Relaxed point defects in PAs4In5 (Cm)

Each is one defect in a periodic cell, named by the atoms that it adds and removes. Nearby atoms may have rearranged, and its site needn't be the most stable one. Unless it was free, the lattice is the bulk crystal's, which may come from another functional.

One interstitial As atom (As21In25P5, charge +2, atomic moments summing to 0.5 μB), loosely relaxed in r2SCAN:
51
Lattice="-5.1741 0 9.1468 -7.1138 10.724 -0.0002 -7.1138 -10.724 -0.0002" pbc="T T T"
P -7.09 -6.478 0.045
P -7.112 -2.135 0.048
P -14.181 -0.02 0.015
P -7.09 2.134 0.018
P -7.064 6.414 0.035
In -6.388 -4.304 1.183
In -6.458 0.017 1.312
In -13.552 2.108 1.333
In -6.468 4.264 1.303
In -6.467 8.559 1.302
As -10.994 -2.12 1.793
As -3.881 -0.018 1.845
As -10.969 2.118 1.822
As -3.878 4.187 1.768
As -10.975 6.4 1.866
In -10.433 -4.34 3.014
In -10.337 -0.02 3.221
In -10.332 4.237 3.229
In -10.317 8.563 3.201
In -10.336 -8.611 3.254
As -7.697 -4.324 3.606
As -14.841 -2.126 3.61
As -7.743 0.022 3.606
As -14.856 2.111 3.619
As -7.726 4.261 3.62
In -6.923 -2.023 4.981
In -14.233 -0.005 5.038
In -7.088 2.132 5.025
In -14.154 4.203 5.025
In -7.284 6.434 4.994
As -11.631 -8.62 5.537
As -11.683 -4.339 5.526
As -11.64 0.048 5.5
As -11.588 4.276 5.539
As -11.514 8.56 5.552
As -9.161 -3.881 5.671
In -18.075 -0.007 6.949
In -11.014 -6.517 6.964
In -11.104 -2.024 6.965
In -10.996 2.148 6.955
In -10.988 6.395 6.958
As -15.477 0.006 7.349
As -8.383 2.142 7.308
As -15.486 4.29 7.335
As -15.486 -4.305 7.372
As -8.34 -2.124 7.383
In -14.763 -6.47 8.676
In -14.797 -2.139 8.692
In -14.777 2.139 8.714
In -7.633 0.134 8.796
In -14.753 6.405 8.775

One interstitial As atom (As21In25P5, charge -2, atomic moments summing to 0.5 μB), loosely relaxed in r2SCAN:
51
Lattice="-5.1741 0 9.1468 -7.1138 10.724 -0.0002 -7.1138 -10.724 -0.0002" pbc="T T T"
P -7.178 10.6 0.049
P -7.179 2.198 0.065
P -7.045 6.419 0.079
In -6.436 -8.546 0.933
In -6.308 -4.155 1.077
As -7.739 -6.316 1.357
In -6.52 0.078 1.363
In -6.527 8.545 1.394
In -6.549 4.285 1.461
As -3.963 4.331 1.737
As -11.05 -2.121 1.849
As -11.053 2.226 1.809
As -10.899 6.522 1.837
As -3.944 0.115 1.977
In -10.278 -4.299 3.153
In -10.474 0.057 3.199
In -10.345 -8.383 3.299
In -3.268 -2.082 3.284
In -10.443 4.355 3.267
As -7.729 -8.59 3.571
As -7.674 -4.121 3.594
As -7.88 -0.05 3.631
As -14.9 -2.126 3.716
As -7.851 4.283 3.742
In -7.17 -6.369 4.904
In -7.247 2.048 5.029
In -14.196 -4.278 5.067
In -14.375 0.071 5.092
In -7.226 -2.119 5.182
As -11.594 -4.179 5.456
As -11.764 0.107 5.506
As -4.674 2.008 5.559
As -11.709 4.326 5.569
As -11.705 8.493 5.564
In -11.073 -2.015 6.863
In -11.104 10.607 6.949
In -11.119 2.177 6.971
In -10.962 6.403 6.99
As -8.539 2.083 7.347
As -15.434 4.384 7.3
As -15.451 -4.288 7.38
As -15.605 0.031 7.414
As -8.479 -2.087 7.48
P -12.222 -7.623 7.591
In -10.845 -5.578 7.589
In -14.608 -6.529 8.527
In -14.859 2.228 8.704
In -14.696 6.462 8.709
In -14.835 -2.101 8.754
In -7.771 0.046 8.843
P -12.304 -1.985 9.124

One interstitial In atom (As20In26P5, charge +3), relaxed in r2SCAN:
51
Lattice="-5.1741 0 9.1468 -7.1138 10.724 -0.0002 -7.1138 -10.724 -0.0002" pbc="T T T"
P -7.082 -2.138 0.003
P -7.062 2.14 0.014
P -7.089 6.421 0.002
P -7.14 10.695 0.048
P -7.146 -6.412 0.056
In -6.405 -8.588 1.166
In -6.475 -4.265 1.311
In -6.487 -0.004 1.301
In -6.498 4.285 1.3
In -6.471 8.548 1.308
As -3.897 -4.306 1.811
As -11.008 -2.139 1.814
As -3.905 -0.047 1.785
As -3.916 4.346 1.775
As -11.01 2.142 1.885
In -3.322 2.156 3.027
In -10.37 -4.284 3.206
In -3.255 -2.155 3.198
In -10.341 -0.03 3.219
In -10.349 4.31 3.226
As -7.742 -8.558 3.585
As -7.78 -4.227 3.594
As -7.744 -0.018 3.61
As -7.75 4.318 3.611
As -7.779 8.538 3.59
In -6.998 -6.291 4.952
In -7.117 -2.136 5.027
In -14.109 -0.121 4.952
In -7.289 2.149 4.969
In -7.118 6.44 5.02
As -11.659 -8.571 5.527
As -11.656 -4.24 5.494
As -11.582 0.009 5.535
As -11.588 4.292 5.541
As -11.652 8.531 5.49
In -16.143 2.13 5.923
In -11.014 -2.144 6.927
In -10.995 2.148 6.931
In -11.004 6.438 6.933
In -11.129 -6.308 6.97
In -11.12 10.599 6.966
As -8.407 -2.14 7.311
As -8.38 2.144 7.344
As -15.523 4.302 7.339
As -8.399 6.43 7.307
As -15.509 -0.033 7.359
In -14.825 -6.425 8.683
In -7.709 -0.01 8.687
In -14.753 -2.282 8.774
In -14.758 6.568 8.77
In -14.745 2.138 8.855

One interstitial In atom (As20In26P5, charge +1), relaxed in r2SCAN:
51
Lattice="-5.1741 0 9.1468 -7.1138 10.724 -0.0002 -7.1138 -10.724 -0.0002" pbc="T T T"
P -7.172 -6.436 0.141
In -6.47 -8.624 1.322
In -6.475 -4.242 1.31
In -6.536 -0.008 1.26
In -6.474 4.291 1.258
In -6.53 8.587 1.263
As -11.042 -1.976 1.691
As -3.927 -0.185 1.663
As -3.888 -4.303 1.789
As -10.994 2.161 1.776
As -3.901 4.281 1.793
In -3.332 1.897 3.037
In -10.435 -4.066 3.055
In -10.293 4.287 3.131
In -10.339 0.062 3.21
In -10.345 8.518 3.214
As -7.752 -8.597 3.617
As -7.744 -4.281 3.611
As -7.746 0.003 3.599
As -7.716 4.29 3.581
As -7.753 8.573 3.594
In -9.69 -6.447 4.567
In -7.101 -2.141 4.98
In -14.216 -0.02 5.001
In -7.136 2.147 4.998
In -13.915 4.296 5.038
In -7.127 6.432 4.992
As -11.651 -4.269 5.516
As -11.627 0.006 5.5
As -4.544 2.132 5.499
As -11.398 4.292 5.531
As -11.637 8.586 5.497
In -10.991 -2.125 6.911
In -18.117 -0.003 6.903
In -10.972 2.098 6.936
In -10.963 6.489 6.93
In -11.118 -6.428 7.116
As -15.479 -4.272 7.319
As -8.375 -2.158 7.28
As -15.506 0.027 7.29
As -8.374 2.148 7.324
As -15.473 4.306 7.317
In -14.783 -2.112 8.619
In -7.651 -0.019 8.604
In -14.838 -6.424 8.683
In -14.791 2.151 8.673
In -14.788 6.453 8.691
P -12.275 -10.716 9.121
P -12.29 -2.146 9.117
P -12.272 2.148 9.128
P -12.266 6.436 9.129

In in place of one P atom (As20In26P4, charge -2), loosely relaxed in r2SCAN:
50
Lattice="-5.1741 0 9.1468 -7.1138 10.724 -0.0002 -7.1138 -10.724 -0.0002" pbc="T T T"
In -7.118 -10.685 0.022
P -7.102 -6.334 0.015
P -7.109 6.35 0.01
In -6.448 -8.457 1.346
In -6.481 -4.224 1.293
In -6.537 0.006 1.337
In -6.483 4.237 1.291
In -6.479 8.492 1.313
As -3.881 -4.292 1.79
As -10.98 -2.184 1.839
As -3.976 0.002 1.816
As -3.884 4.298 1.792
As -10.947 2.209 1.852
In -10.324 -4.302 3.214
In -3.24 -2.146 3.165
In -10.378 0.004 3.183
In -3.233 2.153 3.165
In -10.311 4.324 3.231
As -7.732 -4.286 3.629
As -7.718 4.295 3.638
As -7.76 8.547 3.65
As -7.751 -8.512 3.666
As -7.792 0.005 3.652
In -7.115 -2.142 5.035
In -14.198 0.012 4.964
In -7.105 2.145 5.044
In -7.143 -6.41 5.068
In -7.146 6.44 5.053
As -11.613 -8.578 5.458
As -11.666 -4.32 5.499
As -11.625 0.004 5.5
As -11.662 4.317 5.505
As -11.626 8.554 5.45
In -11.036 -6.456 6.919
In -11.062 -2.173 6.887
In -18.06 -0.023 6.854
In -11.039 2.174 6.891
In -11.028 6.449 6.922
As -8.481 -2.188 7.291
As -15.433 0.001 7.272
As -8.46 2.166 7.311
As -15.527 -4.29 7.356
As -15.537 4.292 7.365
In -14.797 -6.443 8.689
In -14.823 -2.128 8.703
In -7.805 -0.026 8.672
In -14.821 2.129 8.701
In -14.802 6.44 8.684
P -12.294 -2.109 9.14
P -12.292 2.118 9.136

In in place of one P atom (As20In26P4, charge -1, atomic moments summing to 0.6 μB), loosely relaxed in r2SCAN:
50
Lattice="-5.1741 0 9.1468 -7.1138 10.724 -0.0002 -7.1138 -10.724 -0.0002" pbc="T T T"
In -14.213 0.001 0.007
In -6.531 -8.377 1.327
In -6.475 -4.21 1.318
In -6.553 0.002 1.324
In -6.477 4.218 1.31
In -6.494 8.43 1.298
As -3.879 -4.301 1.797
As -10.992 -2.185 1.816
As -11.017 2.156 1.794
As -3.881 4.298 1.799
As -3.999 -0.003 1.887
In -10.329 -4.293 3.21
In -10.387 -0.009 3.173
In -3.244 2.17 3.191
In -10.345 4.282 3.199
In -10.343 8.557 3.197
As -7.736 -4.274 3.643
As -7.8 0.004 3.639
As -7.745 4.274 3.634
As -7.747 8.526 3.639
As -7.758 -8.539 3.656
In -14.168 -0.016 4.945
In -7.107 -2.122 5.041
In -7.11 2.132 5.039
In -7.138 6.422 5.05
In -7.129 -6.409 5.05
As -11.624 -8.569 5.477
As -11.647 -4.294 5.504
As -11.604 -0.001 5.499
As -11.654 4.304 5.492
As -11.623 8.574 5.48
In -11.028 -6.439 6.905
In -11.012 -2.156 6.907
In -17.991 0.009 6.851
In -11.048 2.168 6.897
In -11.027 6.442 6.911
As -8.418 -6.428 7.341
As -15.532 -4.28 7.341
As -8.406 -2.139 7.343
As -15.389 -0.002 7.255
As -8.454 2.177 7.316
In -14.821 -6.419 8.685
In -14.812 -2.134 8.695
In -14.819 2.135 8.678
In -14.795 6.434 8.691
In -7.868 0.055 8.772
P -12.297 -6.295 9.134
P -12.282 -2.115 9.138
P -12.295 2.116 9.14
P -12.279 6.307 9.144

In in place of one As atom (As19In26P5, charge -2), relaxed in r2SCAN:
50
Lattice="-5.1741 0 9.1468 -7.1138 10.724 -0.0002 -7.1138 -10.724 -0.0002" pbc="T T T"
P -7.061 -2.182 0.036
P -0.079 -0.003 0.015
P -7.035 2.191 0.047
In -6.468 -8.579 1.261
In -6.451 -4.313 1.309
In -6.484 -0.001 1.295
In -6.445 4.32 1.32
In -6.475 8.575 1.259
As -10.972 -6.429 1.828
As -11.002 -2.167 1.822
As -10.994 2.195 1.835
As -10.979 6.435 1.82
As -3.909 0.003 1.85
In -10.346 -8.575 3.239
In -10.394 -4.277 3.235
In -10.358 0.01 3.173
In -10.392 4.302 3.248
In -10.354 8.577 3.232
As -7.727 -8.583 3.564
As -7.784 -4.323 3.604
As -7.759 0 3.602
As -7.782 4.313 3.608
As -7.738 8.553 3.555
In -7.148 -6.46 5.023
In -7.16 -2.173 4.981
In -14.216 -0.023 4.98
In -7.141 2.167 4.984
In -7.141 6.447 5.026
As -11.66 -4.292 5.544
As -4.601 -2.167 5.495
As -11.601 -0.001 5.481
As -4.584 2.149 5.509
As -11.669 4.291 5.55
In -10.996 -6.449 6.91
In -11.021 -2.131 6.925
In -3.963 -0.019 6.934
In -11.021 2.128 6.925
In -10.998 6.444 6.904
As -8.403 -2.123 7.318
In -15.54 0.026 7.31
As -8.403 2.125 7.313
As -15.503 -4.327 7.352
As -15.499 4.33 7.356
In -14.806 -6.467 8.683
In -14.771 -2.145 8.697
In -7.746 0.003 8.726
In -14.747 2.159 8.721
In -14.803 6.468 8.682
P -12.274 -6.433 9.13
P -12.27 6.428 9.125

In in place of one As atom (As19In26P5, charge -1, atomic moments summing to 0.6 μB), loosely relaxed in r2SCAN:
50
Lattice="-5.1741 0 9.1468 -7.1138 10.724 -0.0002 -7.1138 -10.724 -0.0002" pbc="T T T"
P -7.045 -2.195 0.034
P -0.091 -0.009 0.044
P -7.094 2.136 0.006
In -6.494 -8.573 1.27
In -6.452 -4.321 1.317
In -6.488 -0.022 1.298
In -6.47 4.288 1.299
In -6.467 8.559 1.268
As -10.995 -2.191 1.815
As -3.913 0.002 1.842
As -3.877 4.281 1.813
As -10.98 6.437 1.828
As -11.02 2.158 1.854
In -10.349 -8.579 3.225
In -10.386 -4.294 3.233
In -10.343 -0.034 3.176
In -10.373 4.304 3.231
In -10.343 8.588 3.231
As -7.737 -8.571 3.571
As -7.767 -4.304 3.616
As -7.749 -0.01 3.609
As -7.775 4.302 3.601
As -7.732 8.56 3.566
In -7.128 -6.451 5.007
In -7.111 -2.157 5.004
In -14.188 -0.002 4.964
In -7.166 2.16 4.99
In -7.136 6.442 5.018
As -11.659 -4.284 5.532
As -11.586 -0.005 5.475
As -4.599 2.181 5.49
As -11.652 4.296 5.531
As -11.64 8.602 5.533
In -11.018 -6.43 6.904
In -11.012 -2.136 6.92
In -11.021 2.13 6.906
In -10.986 6.446 6.908
In -4.015 0.084 6.977
As -8.401 -6.389 7.327
As -15.494 -4.321 7.343
As -8.394 -2.141 7.316
In -15.543 -0.008 7.29
As -8.41 2.129 7.323
In -14.802 -6.46 8.686
In -14.744 -2.16 8.713
In -7.759 -0.005 8.717
In -14.799 6.463 8.701
In -14.817 2.243 8.764
P -12.272 -6.433 9.132
P -12.271 6.413 9.125

As in place of one In atom (As41In49P10, charge +2), relaxed in r2SCAN:
100
Lattice="-14.2275 0 -0.0005 1.9396 10.724 9.1471 -1.9396 10.724 -9.1471" pbc="T T T"
In -8.447 10.722 -7.904
As -12.907 8.676 -7.269
As -5.867 10.722 -7.321
As -12.905 12.768 -7.273
As -12.302 10.72 -5.953
In -5.218 12.876 -5.95
In -5.221 8.567 -5.949
As -9.833 10.719 -5.552
As -2.612 8.553 -5.527
As -2.609 12.882 -5.526
In -1.973 10.717 -4.2
In -1.964 6.399 -4.14
In -9.1 8.523 -4.116
In -9.097 12.913 -4.116
In -1.962 15.036 -4.14
As -13.523 10.715 -3.754
As -6.464 4.289 -3.632
As -13.599 6.404 -3.62
As -6.499 8.594 -3.645
As -6.496 12.844 -3.646
As -13.597 15.031 -3.62
As -6.464 17.152 -3.631
In -12.908 8.527 -2.251
In -12.906 12.904 -2.257
In -12.947 4.258 -2.219
In -5.845 6.436 -2.238
In -5.815 10.718 -2.239
In -5.847 15.004 -2.238
In -12.947 17.178 -2.222
As -3.179 10.718 -1.85
As -3.213 2.144 -1.826
As -10.339 4.263 -1.784
As -3.222 6.422 -1.827
As -10.321 8.57 -1.799
As -10.32 12.867 -1.8
As -3.222 15.013 -1.829
As -10.339 17.175 -1.782
As -3.214 19.294 -1.826
In -9.588 2.093 -0.478
In -2.505 4.277 -0.452
In -2.514 8.568 -0.467
In -2.515 12.868 -0.468
In -2.509 17.161 -0.452
In -9.59 19.345 -0.475
In -9.615 6.413 -0.441
In -9.604 10.719 -0.435
In -9.617 15.024 -0.441
P -7.088 2.158 -0.002
P -14.192 4.265 0.018
P -7.097 6.438 -0.002
P -14.208 8.589 -0.039
P -7.079 10.719 -0.004
P -14.208 12.844 -0.045
P -7.098 15.001 -0.002
P -14.195 17.169 0.014
P -7.09 19.285 -0.001
In -13.641 2.098 1.318
In -6.467 4.306 1.296
In -13.596 6.437 1.281
In -6.472 8.576 1.3
In -13.588 10.718 1.288
In -6.473 12.862 1.299
In -13.595 14.996 1.278
In -6.469 17.134 1.293
In -13.644 19.333 1.318
As -3.882 4.298 1.804
As -11.004 6.396 1.806
As -3.879 8.582 1.796
As -10.996 10.721 1.807
As -3.879 12.86 1.795
As -11.005 15.043 1.804
As -3.884 17.145 1.804
In -3.254 6.443 3.201
In -10.362 8.563 3.205
In -3.25 10.721 3.202
In -10.362 12.878 3.207
In -3.254 14.999 3.201
In -10.335 4.295 3.265
In -10.338 17.145 3.265
As -7.741 4.319 3.624
As -0.647 6.446 3.597
As -7.76 8.575 3.61
As -0.643 10.718 3.599
As -7.76 12.863 3.609
As -0.647 14.989 3.593
As -7.744 17.12 3.621
In -7.112 6.466 5.043
In -0.01 8.582 5.004
In -7.11 10.719 4.994
In -0.01 12.855 5.004
In -7.111 14.972 5.041
As -11.649 8.573 5.507
As -4.527 10.721 5.521
As -11.649 12.864 5.509
In -3.883 8.571 6.906
In -11.033 10.718 6.9
In -3.881 12.87 6.905
As -8.411 10.718 7.302
In -0.618 10.719 8.69
P 1.922 10.716 9.137

P in place of one In atom (As40In49P11, charge +2), relaxed in r2SCAN:
100
Lattice="-14.2275 0 -0.0005 1.9396 10.724 9.1471 -1.9396 10.724 -9.1471" pbc="T T T"
In -8.478 10.722 -7.903
As -5.891 10.723 -7.329
As -12.887 8.766 -7.225
As -12.885 12.682 -7.229
In -5.236 8.566 -5.964
P -12.31 10.72 -5.965
In -5.233 12.879 -5.965
As -9.949 10.72 -5.579
As -2.625 8.55 -5.543
As -2.622 12.888 -5.542
In -1.972 6.395 -4.157
In -1.968 10.718 -4.236
In -1.97 15.043 -4.158
In -9.129 8.533 -4.135
In -9.125 12.906 -4.135
As -13.481 10.718 -3.864
As -6.522 8.6 -3.664
As -6.518 12.841 -3.664
As -6.469 4.289 -3.645
As -13.607 6.404 -3.633
As -13.605 15.036 -3.633
As -6.469 17.155 -3.643
In -5.856 6.441 -2.254
In -12.91 8.542 -2.291
In -5.816 10.719 -2.26
In -12.908 12.894 -2.297
In -5.857 15.002 -2.255
In -12.951 4.259 -2.229
In -12.95 17.179 -2.231
As -3.173 10.719 -1.882
As -10.345 4.253 -1.782
As -3.228 6.422 -1.844
As -10.33 8.572 -1.809
As -10.328 12.869 -1.81
As -3.229 15.017 -1.845
As -10.346 17.188 -1.779
In -9.597 2.081 -0.469
In -2.504 4.277 -0.462
In -9.626 6.412 -0.451
In -2.518 8.572 -0.489
In -2.518 12.867 -0.49
In -9.626 15.028 -0.451
In -2.509 17.165 -0.462
In -9.598 19.361 -0.465
In -9.607 10.72 -0.447
P -14.209 8.597 -0.071
P -14.209 12.839 -0.078
P -7.095 2.159 -0.009
P -14.188 4.256 0.013
P -7.107 6.442 -0.015
P -7.08 10.721 -0.022
P -7.107 15 -0.017
P -14.191 17.179 0.009
P -7.096 19.285 -0.008
In -13.632 2.084 1.316
In -6.475 4.312 1.286
In -13.596 6.444 1.256
In -6.476 8.579 1.287
In -13.592 10.719 1.268
In -6.476 12.862 1.286
In -13.595 14.992 1.252
In -6.476 17.13 1.284
In -13.636 19.349 1.315
As -3.888 4.303 1.79
As -11.008 6.382 1.798
As -3.882 8.586 1.777
As -11 10.722 1.796
As -3.881 12.859 1.777
As -11.008 15.061 1.797
As -3.89 17.143 1.79
In -3.26 6.449 3.187
In -10.367 8.559 3.192
In -3.255 10.722 3.19
In -10.367 12.885 3.193
In -3.259 14.996 3.187
In -10.339 4.273 3.255
In -10.342 17.17 3.256
As -7.747 4.326 3.617
As -0.651 6.453 3.574
As -7.765 8.577 3.598
As -0.647 10.72 3.581
As -7.765 12.864 3.597
As -0.65 14.985 3.571
As -7.749 17.115 3.614
In -7.119 6.475 5.042
In -0.016 8.585 4.99
In -7.116 10.72 4.984
In -0.016 12.856 4.99
In -7.118 14.966 5.04
As -11.654 8.572 5.493
As -4.532 10.722 5.511
As -11.654 12.867 5.495
In -3.889 8.573 6.898
In -11.041 10.719 6.885
In -3.888 12.872 6.897
As -1.279 8.572 7.309
As -8.42 10.72 7.292
As -1.279 12.869 7.309
In -0.632 10.721 8.683
P 1.913 10.717 9.123
